Relaxed structures from a DFT study of Al on Si's site at the Si core of the basal 30° Shockley partial in SiC (P63mc)

They can include metastable forms and reference structures, such as a clean host or a free molecule. Learned potentials proposed many of the starting structures, and made any amorphous part.

The defect in the dipole's cell (AlC448Si447, charge -1), relaxed in r2SCAN:
896
Lattice="19.1785 -20.1684 -0.681 18.2296 20.1684 0.7312 0 0 12.3107" pbc="T T T"
Si 11.869 0.265 0.048
Si 17.146 0.311 0.033
Si 20.818 -2.199 0.136
C 15.394 -0.33 0.089
C 17.271 -17.957 0.19
Si 20.834 -17.333 0.194
C 20.888 -15.442 0.248
C 20.895 -5.355 0.244
Si 19.106 -4.728 0.231
C 19.049 -2.834 0.16
C 24.418 -2.821 0.189
Si 15.491 -2.219 0.195
Si 26.192 -2.132 0.191
C 15.553 -15.434 0.284
Si 19.113 -14.809 0.258
C 19.141 -12.914 0.29
C 24.502 -12.927 0.314
Si 15.584 -12.289 0.324
Si 20.925 -12.29 0.291
C 15.593 -10.403 0.325
C 20.932 -10.399 0.303
Si 17.369 -9.772 0.302
Si 22.714 -9.763 0.324
C 17.362 -7.879 0.285
C 22.705 -7.864 0.318
Si 15.583 -7.261 0.299
Si 20.919 -7.244 0.285
C 15.562 -5.375 0.273
Si 13.782 -4.756 0.312
Si 24.467 -4.702 0.281
C 13.741 -2.862 0.277
Si 10.25 -2.318 0.338
C 13.806 -12.903 0.364
C 10.257 -10.389 0.427
C 26.288 -10.405 0.385
Si 12.037 -9.775 0.376
C 12.033 -7.891 0.357
Si 10.253 -7.286 0.418
Si 26.285 -7.21 0.393
C 10.249 -5.413 0.422
C 26.278 -5.303 0.36
Si 28.071 -9.768 0.451
C 28.066 -7.858 0.477
Si 8.479 -4.785 0.496
Si 29.894 -4.699 0.546
C 8.486 -2.906 0.535
C 31.674 -5.353 0.596
C 29.942 -2.811 0.609
Si 4.998 -2.221 0.65
Si 8.667 0.248 0.592
C 3.22 -2.845 0.665
Si 31.75 -2.187 0.69
C 5.074 -0.327 0.748
C 31.887 -0.296 0.838
Si 3.325 0.312 0.776
Si 35.421 0.32 0.836
Si 30.129 0.333 0.89
C 3.426 2.203 0.872
Si 7.05 2.787 0.938
C 8.848 2.115 0.989
C 30.2 2.238 1.02
Si 33.737 2.843 0.958
C 7.09 4.685 0.996
Si 5.303 5.338 0.964
Si 7.112 7.861 1.04
Si 28.464 2.956 1.129
Si 10.699 5.297 1.123
Si 32.015 5.372 1.068
C 10.69 7.211 1.124
C 28.494 4.83 1.167
Si 26.713 5.418 1.24
C 26.709 7.3 1.233
Si 12.473 7.853 1.206
Si 28.488 7.903 1.173
C 12.465 9.752 1.216
Si 24.927 10.399 1.228
C 24.929 12.282 1.223
Si 12.472 12.924 1.248
C 25.004 2.25 1.315
C 12.498 4.683 1.259
C 23.182 4.753 1.324
Si 16.079 5.349 1.329
Si 21.407 5.37 1.344
C 16.053 7.245 1.284
C 21.384 7.265 1.311
Si 17.829 7.875 1.305
Si 23.154 7.897 1.285
C 17.818 9.765 1.293
C 23.149 9.778 1.267
Si 14.249 10.39 1.262
Si 19.597 10.398 1.293
C 14.254 12.289 1.282
C 19.604 12.292 1.3
Si 17.828 12.915 1.308
Si 23.159 12.908 1.27
C 17.853 14.804 1.339
C 23.174 14.792 1.301
Si 16.08 15.439 1.338
Si 21.41 15.431 1.336
Si 25.096 0.339 1.434
C 14.341 2.189 1.424
C 19.706 2.215 1.431
Si 12.525 2.786 1.355
Si 17.92 2.836 1.429
Si 23.234 2.859 1.373
C 17.866 4.726 1.36
C 16.133 17.334 1.399
Si 17.921 17.964 1.416
C 23.339 -0.296 1.536
Si 19.808 0.319 1.538
C 18.005 19.859 1.494
C 18.058 -0.322 1.577
Si 14.453 0.298 1.602
C 19.932 -17.959 1.718
Si 18.166 -17.329 1.737
C 16.392 -2.846 1.734
C 21.725 -2.824 1.698
Si 18.15 -2.21 1.688
Si 23.501 -2.179 1.69
C 12.662 -0.351 1.695
C 18.216 -15.439 1.792
Si 16.445 -14.806 1.822
Si 21.792 -14.815 1.796
C 21.819 -12.917 1.828
Si 18.251 -12.29 1.834
C 18.26 -10.402 1.84
Si 20.039 -9.768 1.839
C 14.695 -7.88 1.847
C 20.03 -7.873 1.826
Si 18.248 -7.253 1.817
C 18.225 -5.365 1.782
C 23.578 -5.342 1.823
Si 16.442 -4.739 1.794
Si 21.782 -4.718 1.777
C 27.201 -2.724 1.819
Si 12.828 -2.234 1.808
C 16.472 -12.912 1.853
Si 12.924 -12.276 1.913
Si 23.606 -12.294 1.85
C 12.928 -10.396 1.906
C 23.61 -10.398 1.869
Si 14.702 -9.771 1.867
Si 25.394 -9.76 1.914
C 25.387 -7.85 1.921
Si 12.913 -7.266 1.884
Si 23.596 -7.232 1.863
C 12.894 -5.379 1.868
Si 11.114 -4.758 1.944
Si 27.188 -4.649 1.905
Si 9.364 -9.775 1.975
C 9.362 -7.897 1.962
Si 7.589 -7.277 2.022
Si 28.964 -7.223 2.034
C 7.598 -5.4 2.045
C 11.067 -2.831 1.951
C 28.973 -5.322 2.052
Si 5.838 -4.75 2.105
Si 7.665 -2.259 2.117
Si 29.045 -2.154 2.142
Si 32.58 -4.72 2.159
C 5.876 -2.856 2.163
C 32.634 -2.826 2.227
Si 2.347 -2.208 2.215
C 7.827 -0.367 2.195
Si 34.43 -2.2 2.265
C 2.421 -0.314 2.292
Si 0.667 0.319 2.314
Si 6.026 0.287 2.276
Si 27.617 0.555 2.341
C 34.525 -0.305 2.365
Si 32.761 0.329 2.398
C 6.126 2.175 2.444
Si 4.344 2.82 2.429
C 29.274 -0.296 2.452
C 32.845 2.22 2.493
C 4.395 4.713 2.487
Si 9.781 2.727 2.62
Si 31.085 2.857 2.558
C 9.792 4.645 2.626
C 31.126 4.75 2.613
Si 8.001 5.31 2.559
C 8.008 7.221 2.585
C 27.619 2.381 2.717
Si 29.369 5.418 2.693
C 29.378 7.299 2.705
Si 9.793 7.85 2.653
C 9.787 9.754 2.68
Si 11.569 10.393 2.746
Si 25.856 2.914 2.825
C 25.827 4.793 2.8
Si 13.396 5.329 2.8
Si 24.057 5.395 2.845
C 13.376 7.23 2.761
C 24.043 7.283 2.822
Si 15.155 7.866 2.811
Si 20.495 7.883 2.847
Si 25.819 7.902 2.777
C 15.144 9.758 2.807
C 20.486 9.77 2.83
C 25.815 9.779 2.759
Si 16.926 10.394 2.829
Si 22.263 10.402 2.81
C 11.569 12.299 2.772
C 16.932 12.291 2.842
C 22.268 12.291 2.811
Si 15.152 12.916 2.83
Si 20.495 12.915 2.839
C 11.607 2.135 2.897
C 22.357 2.229 2.933
C 15.191 4.713 2.869
C 20.527 4.736 2.895
Si 18.748 5.36 2.891
C 18.721 7.255 2.851
C 15.179 14.807 2.861
C 20.517 14.802 2.87
Si 18.749 15.436 2.887
C 18.796 17.33 2.944
C 26.041 -0.255 3.015
Si 22.448 0.332 3.049
C 17.037 2.206 2.977
Si 15.241 2.824 2.951
Si 20.581 2.846 2.955
C 15.403 -0.334 3.133
C 20.696 -0.311 3.098
Si 17.15 0.31 3.091
C 19.048 -2.834 3.242
Si 20.814 -2.198 3.216
C 17.271 -17.956 3.266
Si 20.836 -17.333 3.269
C 20.889 -15.442 3.325
Si 19.113 -14.809 3.335
C 15.563 -5.376 3.347
C 20.894 -5.355 3.324
Si 19.105 -4.728 3.31
C 13.742 -2.867 3.333
C 24.443 -2.792 3.265
Si 15.492 -2.222 3.26
Si 26.233 -2.113 3.283
Si 11.792 0.255 3.296
C 15.554 -15.433 3.36
C 13.808 -12.903 3.441
C 19.142 -12.914 3.367
C 24.5 -12.924 3.391
Si 15.585 -12.289 3.4
Si 20.925 -12.29 3.368
C 15.593 -10.403 3.399
C 20.932 -10.399 3.38
Si 17.369 -9.772 3.379
Si 22.714 -9.764 3.402
C 12.033 -7.891 3.434
C 17.362 -7.879 3.361
C 22.704 -7.865 3.398
Si 15.583 -7.261 3.376
Si 20.918 -7.244 3.363
C 26.281 -5.302 3.437
Si 13.783 -4.758 3.385
Si 24.477 -4.69 3.357
C 10.257 -10.387 3.506
C 26.288 -10.405 3.462
Si 12.037 -9.774 3.451
Si 28.071 -9.768 3.529
Si 10.253 -7.287 3.486
Si 26.285 -7.21 3.47
C 10.248 -5.415 3.492
C 28.066 -7.858 3.555
Si 8.476 -4.791 3.584
Si 29.891 -4.698 3.625
C 8.474 -2.917 3.646
Si 10.229 -2.316 3.598
C 31.672 -5.352 3.674
C 3.221 -2.844 3.736
C 29.935 -2.804 3.693
Si 4.999 -2.221 3.719
Si 31.745 -2.184 3.772
C 5.084 -0.326 3.791
Si 3.329 0.312 3.833
Si 8.594 0.263 3.841
C 31.862 -0.292 3.93
Si 35.424 0.321 3.913
C 3.429 2.202 3.947
Si 30.094 0.351 3.995
Si 7.036 2.803 4.022
Si 33.737 2.845 4.034
Si 5.3 5.343 4.042
C 8.812 2.138 4.085
C 30.205 2.241 4.108
C 7.082 4.695 4.075
Si 32.017 5.373 4.144
Si 7.111 7.861 4.118
C 10.218 -0.506 4.16
Si 28.472 2.93 4.23
C 28.49 4.809 4.248
Si 10.7 5.297 4.197
C 10.691 7.211 4.2
C 12.503 4.688 4.33
Si 26.714 5.413 4.319
C 26.71 7.296 4.31
Si 12.474 7.852 4.284
Si 28.488 7.906 4.251
C 12.465 9.752 4.294
C 23.15 9.777 4.344
Si 14.249 10.39 4.339
Si 24.927 10.399 4.305
C 24.929 12.283 4.3
Si 12.471 12.924 4.325
Si 23.159 12.909 4.345
C 24.996 2.26 4.395
Si 12.538 2.796 4.426
Si 23.227 2.863 4.449
C 17.864 4.725 4.438
C 23.182 4.754 4.401
Si 16.077 5.348 4.407
Si 21.407 5.371 4.421
C 16.052 7.245 4.362
C 21.384 7.265 4.388
Si 17.829 7.875 4.383
Si 23.156 7.895 4.362
C 17.818 9.765 4.37
Si 19.597 10.398 4.37
C 14.253 12.29 4.359
C 19.604 12.292 4.378
Si 17.828 12.915 4.386
C 17.853 14.804 4.417
C 23.174 14.793 4.373
Si 16.081 15.439 4.415
Si 21.41 15.431 4.412
Si 25.11 0.364 4.507
C 14.357 2.191 4.496
C 19.703 2.215 4.509
Si 17.917 2.834 4.507
C 16.135 17.333 4.476
Si 17.922 17.964 4.494
C 23.356 -0.29 4.596
Si 19.797 0.319 4.618
C 18.006 19.859 4.573
C 18.039 -0.32 4.658
Si 14.537 0.297 4.664
C 19.935 -17.96 4.795
Si 18.168 -17.33 4.813
C 16.381 -2.842 4.813
C 21.731 -2.821 4.773
Si 18.143 -2.209 4.766
Si 23.506 -2.173 4.764
C 12.847 -0.366 4.752
C 18.217 -15.439 4.869
Si 16.446 -14.805 4.899
Si 21.789 -14.811 4.875
C 16.472 -12.911 4.931
C 21.818 -12.914 4.906
Si 18.252 -12.29 4.911
Si 23.606 -12.294 4.929
C 18.26 -10.401 4.917
C 23.61 -10.398 4.948
Si 14.708 -9.777 4.944
Si 20.038 -9.768 4.916
C 14.706 -7.893 4.925
C 20.029 -7.872 4.904
Si 18.246 -7.252 4.895
Si 23.598 -7.23 4.938
C 12.928 -5.418 4.945
C 18.221 -5.364 4.86
C 23.581 -5.337 4.896
Si 16.436 -4.737 4.872
Si 21.784 -4.716 4.854
C 27.197 -2.733 4.902
Si 12.874 -2.261 4.882
Si 12.925 -12.274 4.99
C 12.929 -10.394 4.984
Si 25.394 -9.759 4.992
C 9.365 -7.889 5.04
C 25.388 -7.849 4.999
Si 12.93 -7.286 4.961
Si 11.154 -4.838 5.018
Si 27.187 -4.655 4.984
C 11.167 -3.008 5.021
Si 9.366 -9.77 5.053
Si 7.588 -7.278 5.101
Si 28.964 -7.224 5.112
C 7.59 -5.404 5.125
C 28.973 -5.324 5.13
Si 5.828 -4.756 5.183
Si 32.582 -4.722 5.235
C 5.844 -2.869 5.242
Si 7.602 -2.251 5.199
Si 29.022 -2.146 5.222
C 32.639 -2.828 5.301
Si 2.355 -2.209 5.292
Si 34.433 -2.2 5.341
C 7.615 -0.357 5.295
C 2.441 -0.313 5.368
C 34.531 -0.306 5.438
Si 0.677 0.318 5.391
Si 5.929 0.303 5.368
C 29.163 -0.262 5.514
Si 32.774 0.331 5.465
C 6.101 2.188 5.524
Si 4.333 2.832 5.509
C 32.851 2.222 5.57
Si 31.095 2.862 5.636
C 4.388 4.72 5.565
Si 8.003 5.31 5.636
Si 9.8 2.74 5.687
C 9.797 4.652 5.702
C 31.129 4.754 5.69
C 8.008 7.221 5.663
Si 9.793 7.849 5.731
C 27.592 2.373 5.783
Si 29.373 5.422 5.763
C 13.374 7.228 5.839
C 29.38 7.301 5.778
C 9.788 9.754 5.757
C 25.816 9.78 5.836
Si 11.57 10.393 5.823
C 11.569 12.299 5.85
C 10.244 -0.515 5.9
Si 25.838 2.926 5.902
C 15.189 4.712 5.949
C 25.823 4.798 5.88
Si 13.394 5.326 5.881
Si 24.054 5.398 5.924
C 18.722 7.255 5.928
C 24.043 7.285 5.9
Si 15.154 7.865 5.889
Si 20.496 7.883 5.925
Si 25.82 7.903 5.855
C 15.144 9.758 5.884
C 20.487 9.771 5.908
Si 16.926 10.394 5.907
Si 22.263 10.402 5.887
C 16.932 12.29 5.92
C 22.269 12.292 5.889
Si 15.153 12.915 5.908
Si 20.496 12.915 5.917
C 15.18 14.806 5.939
C 20.519 14.802 5.947
C 11.638 2.154 5.957
C 22.359 2.23 6.011
Si 15.236 2.823 6.032
Si 20.58 2.846 6.032
C 20.528 4.736 5.972
Si 18.748 5.36 5.969
Si 18.75 15.436 5.965
C 18.8 17.331 6.022
C 25.946 -0.284 6.059
Si 22.457 0.334 6.119
Si 27.59 0.554 6.146
C 17.034 2.206 6.059
C 15.393 -0.33 6.244
C 20.704 -0.311 6.17
Si 11.869 0.265 6.203
Si 17.144 0.311 6.188
C 17.273 -17.956 6.343
Si 20.835 -17.333 6.349
C 19.05 -2.834 6.316
C 24.43 -2.801 6.345
Si 20.817 -2.199 6.292
C 15.555 -15.433 6.438
C 20.888 -15.442 6.403
Si 19.113 -14.809 6.414
C 19.142 -12.913 6.445
Si 20.925 -12.29 6.446
C 17.362 -7.879 6.44
Si 20.918 -7.244 6.44
C 15.562 -5.375 6.428
C 20.895 -5.354 6.4
Si 19.105 -4.728 6.386
Si 24.473 -4.695 6.436
C 13.741 -2.862 6.432
Si 15.491 -2.219 6.35
Si 26.209 -2.135 6.358
C 13.808 -12.901 6.518
C 24.502 -12.927 6.469
Si 15.585 -12.288 6.479
C 15.593 -10.403 6.48
C 20.932 -10.399 6.458
C 26.288 -10.405 6.54
Si 12.037 -9.774 6.531
Si 17.369 -9.772 6.457
Si 22.714 -9.762 6.479
C 12.033 -7.891 6.512
C 22.705 -7.862 6.474
Si 15.583 -7.26 6.455
Si 26.284 -7.21 6.549
C 26.28 -5.301 6.516
Si 13.782 -4.756 6.468
Si 10.25 -2.318 6.493
C 10.257 -10.387 6.582
Si 28.071 -9.768 6.606
C 28.066 -7.858 6.632
Si 10.253 -7.285 6.573
C 10.249 -5.413 6.577
Si 8.479 -4.785 6.651
Si 29.894 -4.698 6.698
C 8.486 -2.906 6.691
Si 8.667 0.248 6.747
C 31.674 -5.352 6.751
C 3.22 -2.845 6.82
C 29.942 -2.803 6.757
Si 4.998 -2.221 6.805
Si 31.754 -2.19 6.843
C 5.074 -0.327 6.903
Si 3.325 0.312 6.931
C 31.886 -0.296 6.987
Si 35.425 0.321 6.988
C 3.426 2.203 7.028
Si 30.144 0.344 7.061
C 8.848 2.115 7.145
Si 7.05 2.787 7.093
Si 33.74 2.846 7.112
Si 5.303 5.338 7.119
C 30.206 2.244 7.178
C 7.09 4.685 7.151
Si 32.019 5.375 7.222
Si 7.112 7.861 7.196
Si 28.481 2.971 7.3
C 28.494 4.831 7.318
Si 10.699 5.297 7.278
C 10.69 7.211 7.279
Si 28.489 7.907 7.327
C 12.498 4.683 7.415
Si 26.712 5.418 7.398
C 16.053 7.245 7.439
C 26.71 7.299 7.388
Si 12.473 7.853 7.362
Si 23.156 7.895 7.441
C 12.465 9.752 7.371
C 17.818 9.765 7.448
C 23.15 9.777 7.422
Si 14.249 10.39 7.417
Si 19.597 10.398 7.448
Si 24.927 10.399 7.383
C 14.254 12.29 7.437
C 24.929 12.281 7.379
Si 12.472 12.924 7.403
Si 23.159 12.908 7.425
C 24.998 2.253 7.475
Si 12.525 2.786 7.51
Si 23.225 2.863 7.531
C 17.865 4.726 7.515
C 23.183 4.753 7.48
Si 16.078 5.349 7.484
Si 21.407 5.371 7.5
C 21.384 7.265 7.466
Si 17.829 7.875 7.46
C 19.604 12.292 7.455
Si 17.828 12.915 7.463
C 17.854 14.804 7.494
C 23.174 14.792 7.456
Si 16.081 15.439 7.493
Si 21.41 15.431 7.492
Si 25.076 0.352 7.605
C 14.34 2.19 7.579
C 19.704 2.216 7.586
Si 17.919 2.836 7.584
C 16.135 17.333 7.553
Si 17.923 17.964 7.57
C 18.008 19.859 7.647
C 18.055 -0.322 7.731
C 23.34 -0.297 7.687
Si 19.804 0.32 7.692
Si 18.149 -2.21 7.843
Si 14.452 0.298 7.757
C 19.932 -17.959 7.874
Si 18.166 -17.329 7.892
C 18.217 -15.439 7.947
C 18.224 -5.365 7.937
Si 16.441 -4.739 7.949
Si 21.782 -4.717 7.933
C 16.392 -2.846 7.889
C 21.728 -2.823 7.853
Si 23.502 -2.18 7.85
C 12.662 -0.351 7.851
Si 16.446 -14.806 7.978
Si 21.792 -14.815 7.952
C 16.472 -12.912 8.009
C 21.819 -12.917 7.983
Si 18.251 -12.29 7.989
Si 23.606 -12.294 8.006
C 18.26 -10.402 7.995
C 23.61 -10.398 8.024
Si 14.703 -9.771 8.022
Si 20.039 -9.768 7.994
C 14.695 -7.879 8.003
C 20.03 -7.872 7.981
Si 12.914 -7.266 8.039
Si 18.248 -7.253 7.973
Si 23.597 -7.229 8.018
C 12.894 -5.379 8.023
C 23.581 -5.335 7.977
C 27.207 -2.722 7.976
Si 12.828 -2.234 7.964
Si 12.925 -12.273 8.068
C 12.929 -10.394 8.061
Si 9.365 -9.774 8.13
Si 25.394 -9.759 8.069
C 9.362 -7.897 8.117
C 25.387 -7.849 8.076
Si 11.114 -4.758 8.099
Si 27.191 -4.652 8.062
C 11.067 -2.831 8.107
Si 7.589 -7.276 8.178
Si 28.965 -7.223 8.189
C 7.598 -5.4 8.2
C 28.975 -5.322 8.206
Si 5.838 -4.75 8.26
Si 32.581 -4.722 8.314
C 5.876 -2.856 8.318
Si 7.665 -2.259 8.272
Si 29.056 -2.159 8.301
C 32.637 -2.827 8.379
Si 2.347 -2.209 8.37
Si 34.433 -2.2 8.419
C 7.827 -0.367 8.351
C 2.421 -0.314 8.448
Si 6.025 0.287 8.432
C 34.533 -0.306 8.513
Si 0.668 0.319 8.47
Si 32.774 0.33 8.549
Si 27.643 0.551 8.512
C 29.285 -0.295 8.605
C 6.126 2.175 8.6
C 32.851 2.222 8.645
Si 4.344 2.82 8.584
C 4.395 4.713 8.642
Si 31.094 2.862 8.72
Si 8.001 5.309 8.714
C 8.008 7.221 8.74
Si 9.781 2.727 8.775
C 9.792 4.645 8.781
C 31.129 4.754 8.766
Si 29.374 5.426 8.846
Si 9.793 7.85 8.808
C 9.787 9.754 8.835
C 27.625 2.373 8.861
C 13.376 7.23 8.916
C 29.38 7.305 8.855
Si 25.819 7.903 8.934
C 25.815 9.779 8.914
Si 11.57 10.393 8.901
C 11.57 12.299 8.927
Si 25.854 2.913 8.988
C 15.191 4.713 9.024
C 25.829 4.791 8.956
Si 13.396 5.329 8.956
Si 18.747 5.36 9.047
Si 24.057 5.395 9.003
C 18.721 7.255 9.006
C 24.044 7.283 8.977
Si 15.155 7.866 8.966
Si 20.495 7.883 9.002
C 15.145 9.758 8.962
C 20.486 9.771 8.985
Si 16.926 10.394 8.984
Si 22.263 10.402 8.965
C 16.933 12.29 8.997
C 22.268 12.291 8.966
Si 15.153 12.915 8.986
Si 20.496 12.915 8.994
C 15.18 14.807 9.016
C 20.517 14.802 9.025
Si 18.749 15.436 9.042
C 11.607 2.135 9.053
C 17.037 2.206 9.133
C 22.353 2.231 9.088
Si 15.24 2.823 9.107
Si 20.578 2.847 9.11
C 20.526 4.736 9.05
C 18.796 17.33 9.1
C 20.691 -0.312 9.248
C 26.056 -0.246 9.155
Si 17.15 0.31 9.246
Si 22.44 0.334 9.205
C 15.402 -0.334 9.288
C 17.272 -17.956 9.422
Si 20.836 -17.333 9.425
C 19.047 -2.834 9.396
C 24.448 -2.787 9.422
Si 15.492 -2.223 9.415
Si 20.814 -2.198 9.371
Si 26.241 -2.115 9.447
C 15.554 -15.433 9.516
C 20.889 -15.443 9.481
Si 19.113 -14.81 9.491
C 19.141 -12.914 9.523
C 24.5 -12.924 9.547
Si 20.925 -12.29 9.524
C 20.932 -10.399 9.536
Si 17.369 -9.772 9.535
C 17.362 -7.879 9.517
Si 15.583 -7.261 9.532
Si 20.918 -7.244 9.518
C 15.563 -5.376 9.503
C 20.894 -5.355 9.478
Si 13.783 -4.758 9.54
Si 19.104 -4.729 9.465
Si 24.479 -4.688 9.514
C 13.742 -2.867 9.489
Si 11.792 0.255 9.451
C 13.807 -12.902 9.596
Si 15.585 -12.289 9.556
C 15.593 -10.403 9.555
C 26.288 -10.405 9.618
Si 12.037 -9.774 9.607
Si 22.714 -9.764 9.557
C 12.034 -7.891 9.589
C 22.704 -7.865 9.551
Si 10.253 -7.287 9.641
Si 26.285 -7.21 9.625
C 10.248 -5.415 9.648
C 26.282 -5.302 9.592
C 10.257 -10.387 9.661
Si 28.071 -9.767 9.684
C 28.067 -7.857 9.709
Si 8.476 -4.791 9.74
C 31.675 -5.354 9.829
Si 29.895 -4.701 9.78
C 8.474 -2.917 9.801
C 29.944 -2.815 9.842
Si 10.229 -2.316 9.753
C 3.221 -2.844 9.892
Si 4.999 -2.221 9.874
Si 31.752 -2.184 9.925
C 5.083 -0.326 9.947
Si 3.329 0.312 9.989
Si 8.594 0.263 9.996
C 31.888 -0.292 10.07
Si 35.424 0.321 10.068
C 3.428 2.202 10.102
Si 30.126 0.344 10.157
C 8.812 2.138 10.241
Si 7.036 2.803 10.178
Si 33.738 2.845 10.191
C 7.082 4.695 10.23
Si 5.3 5.343 10.197
C 10.218 -0.507 10.316
C 30.212 2.243 10.257
Si 32.017 5.374 10.301
Si 7.111 7.861 10.273
Si 28.476 2.941 10.389
C 28.496 4.822 10.388
Si 10.7 5.297 10.352
C 10.691 7.211 10.356
Si 12.474 7.852 10.439
Si 28.489 7.906 10.405
C 12.465 9.752 10.449
C 24.993 2.259 10.548
C 12.503 4.688 10.486
Si 26.716 5.415 10.477
C 16.052 7.244 10.518
C 21.383 7.266 10.543
C 26.71 7.299 10.465
Si 17.829 7.875 10.538
Si 23.154 7.897 10.518
C 17.818 9.765 10.526
C 23.149 9.778 10.498
Si 14.249 10.389 10.495
Si 19.597 10.398 10.526
Si 24.927 10.4 10.46
C 14.254 12.289 10.515
C 19.604 12.292 10.533
C 24.929 12.283 10.455
Si 12.473 12.923 10.481
Si 17.828 12.915 10.541
Si 23.159 12.909 10.501
C 23.174 14.793 10.529
Si 12.538 2.796 10.582
Si 23.228 2.863 10.606
C 17.864 4.725 10.594
C 23.18 4.755 10.556
Si 16.077 5.348 10.562
Si 21.407 5.372 10.576
C 17.853 14.804 10.572
Si 16.081 15.439 10.571
Si 21.41 15.431 10.567
C 16.134 17.333 10.631
Si 17.922 17.964 10.649
C 23.344 -0.289 10.737
Si 25.106 0.358 10.675
C 14.357 2.191 10.651
C 19.703 2.215 10.665
Si 17.917 2.834 10.663
C 18.007 19.859 10.728
C 18.039 -0.32 10.813
Si 14.537 0.297 10.819
Si 19.797 0.319 10.773
C 21.73 -2.822 10.926
Si 18.143 -2.209 10.921
Si 23.506 -2.172 10.924
C 12.847 -0.366 10.907
C 19.935 -17.96 10.951
Si 18.166 -17.331 10.97
C 18.217 -15.44 11.025
Si 21.789 -14.811 11.03
C 18.221 -5.364 11.015
C 23.58 -5.341 11.049
Si 16.437 -4.737 11.027
Si 21.784 -4.716 11.009
C 16.381 -2.842 10.968
Si 12.874 -2.261 11.037
Si 16.445 -14.807 11.056
C 16.471 -12.912 11.087
C 21.818 -12.914 11.061
Si 12.924 -12.275 11.146
Si 18.251 -12.29 11.067
Si 23.606 -12.294 11.084
C 12.929 -10.395 11.139
C 18.259 -10.402 11.073
C 23.61 -10.398 11.103
Si 14.707 -9.777 11.1
Si 20.038 -9.768 11.072
Si 25.394 -9.759 11.147
C 14.706 -7.893 11.08
C 20.029 -7.873 11.059
Si 12.93 -7.286 11.117
Si 18.246 -7.252 11.05
Si 23.597 -7.231 11.092
C 12.928 -5.418 11.1
Si 27.189 -4.653 11.14
C 27.203 -2.735 11.056
Si 9.366 -9.771 11.209
C 9.365 -7.889 11.196
C 25.388 -7.85 11.153
Si 11.154 -4.837 11.174
C 11.167 -3.008 11.176
Si 7.588 -7.278 11.257
Si 28.965 -7.224 11.267
C 7.59 -5.405 11.281
C 28.974 -5.325 11.285
Si 5.828 -4.756 11.339
Si 32.581 -4.722 11.391
C 5.843 -2.869 11.398
Si 7.602 -2.251 11.354
Si 2.354 -2.209 11.448
Si 29.043 -2.141 11.374
C 32.638 -2.828 11.457
Si 34.432 -2.2 11.497
C 7.615 -0.357 11.451
C 2.439 -0.313 11.524
Si 0.675 0.317 11.547
Si 5.929 0.303 11.523
C 29.257 -0.302 11.638
C 34.533 -0.306 11.594
Si 32.775 0.328 11.623
C 6.101 2.188 11.68
C 32.851 2.221 11.725
Si 4.333 2.832 11.664
C 4.388 4.72 11.72
Si 9.8 2.74 11.843
Si 31.091 2.859 11.793
C 31.128 4.753 11.845
Si 8.003 5.311 11.791
C 8.008 7.221 11.818
C 27.595 2.449 11.913
C 9.797 4.652 11.858
Si 29.37 5.42 11.92
C 29.379 7.301 11.933
Si 9.793 7.849 11.886
C 9.788 9.754 11.913
C 25.814 4.811 12.033
Si 13.394 5.325 12.037
C 13.374 7.228 11.995
Si 15.154 7.865 12.045
Si 25.818 7.903 12.01
C 15.144 9.757 12.04
C 25.816 9.781 11.992
Si 11.57 10.393 11.979
Si 22.263 10.403 12.043
C 11.57 12.298 12.005
C 22.269 12.293 12.044
C 10.244 -0.515 12.055
C 11.638 2.154 12.112
Si 25.853 2.932 12.05
C 15.19 4.712 12.105
C 20.528 4.736 12.128
Si 18.748 5.359 12.124
Si 24.051 5.403 12.08
C 18.722 7.255 12.084
C 24.039 7.29 12.055
Si 20.495 7.883 12.08
C 20.487 9.771 12.063
Si 16.926 10.394 12.062
C 16.932 12.29 12.075
Si 15.153 12.915 12.063
Si 20.496 12.915 12.072
C 15.18 14.806 12.094
C 20.519 14.803 12.103
Si 18.75 15.437 12.12
C 25.869 -0.335 12.203
Al 27.588 0.536 12.211
C 17.035 2.206 12.215
C 22.359 2.229 12.166
Si 15.237 2.822 12.188
Si 20.583 2.845 12.188
C 18.799 17.331 12.178
C 20.704 -0.312 12.324
Si 22.46 0.332 12.275
